Relaxed structures: Zn0.1875Cd0.8125Se/Cd0.5Mg0.5S0.25Se0.5Te0.25 on InP(001)

Each layer is strained to the substrate's lattice, and an alloy is one quasirandom cell.

Bulk Cd0.5Mg0.5S0.25Se0.5Te0.25, strained in its (001) plane (8 Cd, 8 Mg, 4 S, 8 Se and 4 Te atoms), relaxed in r2SCAN+rVV10:
32
Lattice="8.3226 0 0 0 8.3226 0 0 0 12.6224" pbc="T T T"
Cd 8.242 4.157 0.554
Cd 8.296 8.305 0.728
Cd 4.278 4.111 0.765
Mg 4.161 0.105 0.937
Se 2.062 8.296 2.335
Te 2.029 4.147 2.377
Se 6.324 4.237 2.428
Se 6.237 8.259 2.381
Cd 6.251 2.064 3.922
Mg 6.307 6.291 4.016
Cd 2.071 1.951 4.052
Cd 2.03 6.33 4.095
S 8.248 6.376 5.529
Se 4.191 1.991 5.609
Se 8.287 1.956 5.584
Se 4.234 6.338 5.564
Mg 4.164 4.175 6.902
Cd 8.269 4.227 6.898
Mg 0.057 8.253 7.134
Mg 4.133 8.316 7.247
S 2.049 8.291 8.608
Te 6.19 4.117 8.726
Te 2.083 4.214 8.663
Se 6.303 8.316 8.651
Mg 1.907 6.455 10.223
Mg 6.309 1.906 10.344
Cd 2.038 1.951 10.276
Mg 6.41 6.356 10.258
S 0.001 6.298 11.747
Se 4.214 1.977 11.833
S 8.278 2.005 11.785
Te 4.155 6.361 11.788

A superlattice of the two layers (34 Cd, 10 Mg, 5 S, 38 Se, 5 Te and 4 Zn atoms), relaxed in r2SCAN:
96
Lattice="8.3226 0 0 0 8.3226 0 0 0 37.5777" pbc="T T T"
Cd 8.304 4.255 0.675
Zn 8.288 8.232 0.724
Cd 4.166 4.185 0.781
Cd 4.193 8.305 0.823
Se 1.937 8.289 2.198
Se 2.036 4.179 2.308
Se 6.276 4.172 2.34
Se 6.389 8.291 2.27
Cd 1.98 2.041 3.838
Cd 6.34 2.053 3.885
Cd 1.995 6.269 3.897
Cd 6.325 6.251 3.933
Se 4.148 2.067 5.333
Se 4.151 6.243 5.388
Se 0.014 2.071 5.612
Se 0.011 6.234 5.639
Cd 4.163 0.013 6.959
Zn 0.011 4.143 6.975
Cd 4.164 4.136 6.958
Zn 0.006 8.321 6.966
Se 6.358 -0.001 8.408
Se 1.97 4.151 8.433
Se 6.364 4.151 8.43
Se 1.971 8.321 8.412
Cd 2.004 2.063 10.034
Cd 6.329 2.061 10.038
Cd 2.006 6.249 10.026
Cd 6.326 6.25 10.03
Se 4.163 2.084 11.526
Se 4.163 6.233 11.525
Se 0.009 1.975 11.748
Se 0.009 6.337 11.744
Cd 4.158 4.158 13.136
Cd 4.144 8.321 13.126
Cd 0.007 4.156 13.228
Zn 0.026 8.317 13.194
Se 6.336 0.004 14.598
Se 1.994 0.007 14.662
Se 2.115 4.15 14.789
Se 6.211 4.154 14.77
Cd 6.235 2.016 16.293
Cd 2.08 6.273 16.327
Cd 6.246 6.302 16.272
Cd 2.088 2.044 16.361
Se 8.294 2.051 17.923
Se 4.187 6.336 17.908
Se 8.3 6.26 17.9
Se 4.192 2.008 17.958
Cd 4.279 4.194 19.437
Cd 8.206 4.164 19.477
Mg 4.181 8.308 19.512
Cd 8.305 8.309 19.559
Se 2.147 8.286 21.037
Te 2.09 4.174 21.144
Se 6.173 8.238 21.095
Se 6.233 4.243 21.226
Cd 6.2 2.028 22.657
Cd 2.116 1.938 22.761
Mg 6.298 6.309 22.762
Cd 2.051 6.364 22.843
S 8.25 6.386 24.247
Se 8.293 1.94 24.258
Se 4.246 6.336 24.318
Se 4.183 1.969 24.378
Mg 4.178 4.167 25.628
Cd 8.276 4.21 25.582
Mg 0.038 8.261 25.846
Mg 4.115 8.289 25.991
S 2.028 8.292 27.313
Se 6.292 0.012 27.36
Te 6.21 4.126 27.431
Te 2.084 4.219 27.358
Mg 6.393 6.373 28.946
Mg 1.904 6.455 28.911
Mg 6.298 1.922 29.046
Cd 2.044 1.957 28.968
S 8.317 6.321 30.411
Se 4.212 1.981 30.534
S 8.276 2.011 30.455
Te 4.144 6.373 30.479
Cd 8.245 4.175 31.81
Cd 8.298 8.318 32.02
Cd 4.265 4.122 32.079
Mg 4.168 0.11 32.254
Se 2.058 8.32 33.635
Te 1.997 4.157 33.663
Se 6.346 4.252 33.689
Se 6.251 8.274 33.684
Cd 6.298 2.1 35.201
Mg 6.343 6.28 35.275
Cd 2.018 1.973 35.355
Cd 1.996 6.343 35.375
Se 4.244 6.259 36.738
Se 4.197 2.071 36.802
S 8.239 6.388 36.849
Se 8.271 1.957 36.945
